Relaxed structures: CF on SiH

In the stack, the two sheets are strained by up to about 3% to share a cell.

The stack (C14F14H6Si6), relaxed in r2SCAN+rVV10:
40
Lattice="6.7472 0 0 -3.3736 5.8432 0 0 0 23.3087" pbc="T T F"
H 0 0 7.001
H 3.374 1.948 7.001
H 0 3.895 7.001
Si 0 0 8.496
Si 3.374 1.948 8.496
Si 0 3.895 8.496
Si 2.249 0 9.213
Si -1.125 1.948 9.214
Si 2.249 3.895 9.214
H 2.25 0 10.706
H -1.125 1.948 10.707
H 2.249 3.895 10.707
F 4.165 0.726 13.07
F -0.171 1.561 13.072
F 2.238 2.396 13.071
F 4.647 3.231 13.071
F 0.31 4.066 13.07
F 2.72 4.901 13.072
F -1.618 5.735 13.073
C 4.165 0.727 14.447
C -0.172 1.561 14.448
C 2.238 2.396 14.448
C 4.647 3.231 14.448
C 0.31 4.065 14.447
C 2.72 4.9 14.448
C -1.618 5.735 14.449
C 0.31 0.17 14.933
C 2.72 1.005 14.933
C 5.129 1.84 14.933
C 0.792 2.674 14.933
C 3.202 3.509 14.933
C -1.136 4.344 14.933
C 1.274 5.178 14.933
F 0.31 0.17 16.31
F 2.72 1.005 16.31
F 5.13 1.839 16.31
F 0.792 2.674 16.31
F 3.201 3.509 16.31
F -1.136 4.343 16.31
F 1.274 5.178 16.31
